Relaxed structures: Pa-3 MgTe2(110) on P4/nmm NdSF(001)

2 cells of MgTe2(110) on 9 of NdSF(001), with [1-1-1] along [100]; the film is strained by +2.6% and −3.3% in the plane and +0.5% along its normal. The learned potential PET-MAD placed the film on the substrate, for up to three pairs of terminations. DFT then relaxed up to 6 Å on each side of the interface, with the rest of the substrate held and the rest of the film rigid, and the same atoms of each slab alone.

The interface (54 F, 36 Mg, 54 Nd, 54 S and 72 Te atoms), relaxed in r2SCAN+rVV10:
270
Lattice="-11.7961 0 0 -3.932 -11.7961 0 0 0 57.6" pbc="T T F"
S -13.757 -7.865 7.202
S -9.825 -7.865 7.202
S -5.893 -7.865 7.202
S -9.825 -3.933 7.202
S -5.893 -3.933 7.202
S -1.961 -3.933 7.202
S -9.825 -0.001 7.202
S -5.893 -0.001 7.202
S -1.961 -0.001 7.202
Nd -11.791 -9.836 8.156
Nd -7.859 -9.836 8.156
Nd -3.926 -9.836 8.156
Nd -11.791 -5.904 8.156
Nd -7.859 -5.904 8.156
Nd -3.926 -5.904 8.156
Nd -11.791 -1.972 8.156
Nd -7.859 -1.972 8.156
Nd -3.926 -1.972 8.156
F -13.759 -9.834 9.813
F -9.827 -9.834 9.813
F -5.895 -9.834 9.813
F -11.79 -7.868 9.815
F -7.857 -7.868 9.815
F -3.925 -7.868 9.815
F -13.759 -5.902 9.813
F -9.827 -5.902 9.813
F -5.895 -5.902 9.813
F -11.79 -3.936 9.815
F -7.857 -3.936 9.815
F -3.925 -3.936 9.815
F -9.827 -1.97 9.813
F -5.895 -1.97 9.813
F -1.963 -1.97 9.813
F -11.79 -0.004 9.815
F -7.857 -0.004 9.815
F -3.925 -0.004 9.815
Nd -13.762 -7.866 11.454
Nd -9.83 -7.866 11.454
Nd -5.898 -7.866 11.454
Nd -9.83 -3.934 11.454
Nd -5.898 -3.934 11.454
Nd -1.966 -3.934 11.454
Nd -9.83 -0.002 11.454
Nd -5.898 -0.002 11.454
Nd -1.966 -0.002 11.454
S -11.796 -9.83 12.351
S -7.864 -9.83 12.351
S -3.932 -9.83 12.351
S -11.796 -5.898 12.351
S -7.864 -5.898 12.351
S -3.932 -5.898 12.351
S -11.796 -1.966 12.351
S -7.864 -1.966 12.351
S -3.932 -1.966 12.351
S -13.762 -7.864 14.404
S -9.83 -7.864 14.404
S -5.898 -7.864 14.404
S -9.83 -3.932 14.404
S -5.898 -3.932 14.404
S -1.966 -3.932 14.404
S -9.83 0 14.404
S -5.898 0 14.404
S -1.966 0 14.404
Nd -11.796 -9.83 15.255
Nd -7.864 -9.83 15.255
Nd -3.932 -9.83 15.255
Nd -11.796 -5.898 15.255
Nd -7.864 -5.898 15.255
Nd -3.932 -5.898 15.255
Nd -11.796 -1.966 15.255
Nd -7.864 -1.966 15.255
Nd -3.932 -1.966 15.255
F -13.762 -9.83 16.827
F -9.83 -9.83 16.827
F -5.898 -9.83 16.827
F -11.796 -7.864 16.827
F -7.864 -7.864 16.827
F -3.932 -7.864 16.827
F -9.83 -5.898 16.827
F -5.898 -5.898 16.827
F -1.966 -5.898 16.827
F -11.796 -3.932 16.827
F -7.864 -3.932 16.827
F -3.932 -3.932 16.827
F -9.83 -1.966 16.827
F -5.898 -1.966 16.827
F -1.966 -1.966 16.827
F -7.864 0 16.827
F -3.932 0 16.827
F 0 0 16.827
Nd -13.762 -7.864 18.399
Nd -9.83 -7.864 18.399
Nd -5.898 -7.864 18.399
Nd -9.83 -3.932 18.399
Nd -5.898 -3.932 18.399
Nd -1.966 -3.932 18.399
Nd -9.83 0 18.399
Nd -5.898 0 18.399
Nd -1.966 0 18.399
S -11.796 -9.83 19.25
S -7.864 -9.83 19.25
S -3.932 -9.83 19.25
S -11.796 -5.898 19.25
S -7.864 -5.898 19.25
S -3.932 -5.898 19.25
S -11.796 -1.966 19.25
S -7.864 -1.966 19.25
S -3.932 -1.966 19.25
S -13.762 -7.864 21.302
S -9.83 -7.864 21.302
S -5.898 -7.864 21.302
S -9.83 -3.932 21.302
S -5.898 -3.932 21.302
S -1.966 -3.932 21.302
S -9.83 0 21.302
S -5.898 0 21.302
S -1.966 0 21.302
Nd -11.803 -9.824 22.118
Nd -7.859 -5.874 22.137
Nd -7.878 -9.841 22.163
Nd -3.931 -9.827 22.176
Nd -11.784 -5.888 22.177
Nd -3.945 -5.889 22.156
Nd -11.795 -1.964 22.154
Nd -7.869 -1.969 22.194
Nd -3.927 -1.979 22.167
F -7.868 -7.818 23.639
F -11.802 -11.76 23.745
F -5.93 -9.87 23.669
F -13.692 -9.827 23.721
F -9.914 -9.849 23.702
F -11.816 -7.887 23.719
F -3.932 -7.826 23.672
F -9.773 -5.861 23.682
F -5.939 -5.86 23.715
F -1.974 -5.891 23.725
F -3.924 -3.904 23.742
F -0.021 -0.062 23.735
F -7.871 -3.913 23.808
F -11.777 -3.833 23.794
F -9.864 -1.95 23.777
F -5.861 -1.996 23.819
F -1.945 -1.966 23.845
F -3.924 -0.126 23.818
Nd -5.926 -7.879 25.209
Nd -9.831 -7.819 25.178
Nd -13.761 -11.759 25.259
Nd -13.774 -7.835 25.32
Nd -1.945 -3.987 25.291
Nd -5.919 -0.014 25.328
Nd -5.893 -11.772 25.372
Nd -5.952 -3.926 25.41
Nd -9.809 -3.893 25.46
S -3.943 -9.806 25.985
S -7.931 -9.743 25.963
S -11.675 -5.887 26.069
S -4.064 -5.896 26.097
S -7.902 -1.848 26.249
S -7.851 -6.012 26.291
S -11.809 -9.757 26.406
S -3.778 -2.289 26.529
S -11.768 -1.761 26.514
Te -9.009 -11.358 28.349
Te -2.269 -6.402 28.274
Te -9.921 -3.855 28.863
Mg -11.23 -9.776 29.019
Te -6.037 -9.586 28.985
Mg -3.24 -3.543 29.102
Mg -10.8 -1.104 29.135
Te -7.18 -3.907 29.208
Te -3.335 -9.971 29.409
Mg -6.698 -6.736 29.353
Te -12.195 -7.362 30.136
Te -4.504 -1.358 30.361
Te -8.367 -0.116 30.535
Te -4.282 -5.824 30.574
Te -1.496 -3.611 31.493
Te -0.516 -1.003 31.494
Mg -6.86 -11.034 31.622
Te -8.396 -6.893 31.608
Mg -10.819 -5.222 31.552
Te -9.367 -9.473 31.657
Mg -2.795 -8.267 31.699
Mg -6.857 -2.395 31.734
Te -13.207 -10.573 32.803
Te -5.398 -4.587 32.878
Te -5.353 -8.98 33.011
Te -9.362 -3.129 33.012
Mg -10.801 -9.651 34.13
Te -11.396 -6.707 34.133
Mg -6.873 -6.702 34.134
Te -2.346 -6.694 34.132
Mg -2.937 -3.753 34.13
Mg -10.805 -0.804 34.134
Te -6.278 -0.796 34.132
Te -3.532 -0.809 34.133
Te -4.42 -10.299 35.257
Te -8.352 -4.401 35.257
Te -8.355 -8.83 35.517
Te -12.287 -2.932 35.517
Mg -6.867 -11.123 36.633
Te -12.299 -9.821 36.63
Mg -2.937 -8.17 36.635
Te -5.376 -6.535 36.634
Mg -10.799 -5.225 36.633
Te -4.435 -3.923 36.63
Mg -6.869 -2.272 36.635
Te -9.308 -0.636 36.634
Te -9.317 -7.521 37.755
Te -1.453 -1.623 37.755
Te -13.243 -6.047 38.016
Te -5.379 -0.149 38.016
Mg -10.805 -9.651 39.137
Te -3.532 -9.656 39.137
Te -6.278 -9.643 39.136
Mg -6.869 -6.702 39.134
Te -7.464 -3.758 39.137
Mg -2.941 -3.753 39.137
Te -10.21 -3.745 39.136
Mg -10.801 -0.804 39.134
Te -12.284 -7.349 40.261
Te -4.42 -1.452 40.261
Te -12.287 -11.779 40.52
Te -4.423 -5.881 40.52
Mg -6.869 -11.119 41.639
Te -9.308 -9.484 41.637
Mg -2.935 -8.174 41.637
Te -8.367 -6.872 41.634
Mg -10.801 -5.221 41.639
Te -1.444 -3.586 41.637
Mg -6.867 -2.276 41.637
Te -0.503 -0.974 41.634
Te -13.249 -10.47 42.759
Te -5.385 -4.572 42.759
Te -5.379 -8.996 43.019
Te -9.311 -3.098 43.019
Mg -10.801 -9.651 44.138
Te -11.396 -6.707 44.141
Mg -6.873 -6.702 44.141
Te -2.346 -6.694 44.14
Mg -2.937 -3.753 44.138
Mg -10.805 -0.804 44.141
Te -6.278 -0.796 44.14
Te -3.532 -0.809 44.141
Te -4.452 -10.291 45.289
Te -8.384 -4.393 45.289
Te -8.365 -8.805 45.434
Te -12.297 -2.907 45.434
Te -12.333 -9.849 46.524
Te -4.469 -3.951 46.524
Te -5.301 -6.58 46.584
Te -9.233 -0.682 46.584
Mg -6.958 -10.991 46.699
Mg -10.89 -5.093 46.699
Mg -2.945 -8.247 46.75
Mg -6.877 -2.349 46.75
Te -9.473 -7.534 47.673
Te -1.609 -1.636 47.673
Te -13.244 -6.179 48.267
Te -5.38 -0.281 48.267
Mg -7.052 -6.668 48.73
Mg -10.984 -0.77 48.73
Mg -10.827 -9.644 48.846
Mg -2.963 -3.746 48.846
Te -3.566 -9.767 49.238
Te -6.329 -9.461 49.163
Te -7.498 -3.869 49.238
Te -10.261 -3.563 49.163
Te -11.952 -7.53 50.339
Te -4.088 -1.632 50.339

The strained slab of Pa-3 MgTe2(110) alone (36 Mg and 72 Te atoms), relaxed in r2SCAN+rVV10:
108
Lattice="-11.7961 0 0 -3.932 -11.7961 0 0 0 35.84" pbc="T T F"
Te -9.627 -11.72 6.695
Te -13.559 -5.822 6.69
Te -6.278 -9.478 7.785
Te -10.215 -3.581 7.784
Te -3.509 -9.758 7.866
Te -7.446 -3.861 7.867
Mg -10.794 -9.608 8.163
Mg -2.928 -3.711 8.161
Mg -6.726 -6.672 8.305
Mg -10.66 -0.775 8.304
Te -12.303 -7.169 8.782
Te -4.437 -1.272 8.785
Te -12.171 -11.697 9.364
Te -4.305 -5.799 9.364
Mg -6.888 -10.977 10.294
Mg -2.877 -8.249 10.344
Mg -10.821 -5.08 10.293
Mg -6.811 -2.352 10.344
Te -9.311 -9.383 10.507
Te -8.451 -6.761 10.471
Te -1.447 -3.485 10.507
Te -0.588 -0.864 10.471
Te -13.26 -10.443 11.606
Te -5.396 -4.545 11.606
Te -5.383 -8.95 11.776
Te -9.316 -3.053 11.776
Mg -10.826 -9.589 12.918
Te -11.422 -6.645 12.921
Mg -6.898 -6.64 12.922
Te -2.371 -6.632 12.921
Mg -2.962 -3.691 12.918
Mg -10.83 -0.742 12.922
Te -6.303 -0.734 12.921
Te -3.557 -0.747 12.921
Te -4.445 -10.237 14.045
Te -8.377 -4.338 14.045
Te -8.381 -8.768 14.305
Te -12.313 -2.87 14.305
Mg -6.892 -11.061 15.421
Te -12.324 -9.759 15.418
Mg -2.962 -8.108 15.423
Te -5.401 -6.473 15.422
Mg -10.824 -5.163 15.421
Te -4.46 -3.861 15.418
Mg -6.894 -2.21 15.423
Te -9.334 -0.575 15.422
Te -9.342 -7.459 16.543
Te -1.478 -1.561 16.543
Te -13.269 -5.985 16.804
Te -5.405 -0.087 16.804
Mg -10.83 -9.589 17.925
Te -6.303 -9.581 17.924
Te -3.558 -9.594 17.925
Mg -6.894 -6.64 17.922
Te -10.235 -3.683 17.924
Te -7.49 -3.696 17.925
Mg -2.966 -3.691 17.925
Mg -10.826 -0.742 17.922
Te -12.309 -7.287 19.049
Te -4.445 -1.389 19.049
Te -12.313 -11.717 19.308
Te -4.449 -5.819 19.308
Mg -6.894 -11.057 20.427
Te -9.334 -9.422 20.425
Mg -2.96 -8.112 20.425
Te -8.392 -6.81 20.422
Mg -10.826 -5.159 20.427
Te -1.47 -3.523 20.425
Mg -6.892 -2.214 20.425
Te -0.528 -0.912 20.422
Te -13.274 -10.408 21.547
Te -5.41 -4.51 21.547
Te -5.405 -8.934 21.808
Te -9.337 -3.036 21.808
Mg -10.826 -9.589 22.926
Te -11.422 -6.645 22.929
Mg -6.898 -6.64 22.929
Te -2.371 -6.632 22.928
Mg -2.962 -3.691 22.926
Mg -10.83 -0.742 22.929
Te -6.303 -0.734 22.928
Te -3.557 -0.747 22.929
Te -4.477 -10.229 24.077
Te -8.409 -4.331 24.077
Te -8.39 -8.743 24.222
Te -12.322 -2.845 24.222
Te -12.358 -9.787 25.312
Te -4.494 -3.889 25.312
Te -5.326 -6.518 25.372
Te -9.258 -0.62 25.372
Mg -6.984 -10.929 25.487
Mg -2.97 -8.185 25.538
Mg -10.916 -5.031 25.487
Mg -6.902 -2.287 25.538
Te -9.498 -7.472 26.461
Te -1.634 -1.574 26.461
Te -13.269 -6.117 27.055
Te -5.405 -0.219 27.055
Mg -7.077 -6.606 27.518
Mg -11.009 -0.708 27.518
Mg -10.852 -9.582 27.634
Mg -2.988 -3.684 27.634
Te -3.591 -9.705 28.026
Te -6.354 -9.399 27.951
Te -7.523 -3.807 28.026
Te -10.286 -3.501 27.951
Te -11.977 -7.468 29.127
Te -4.113 -1.57 29.127
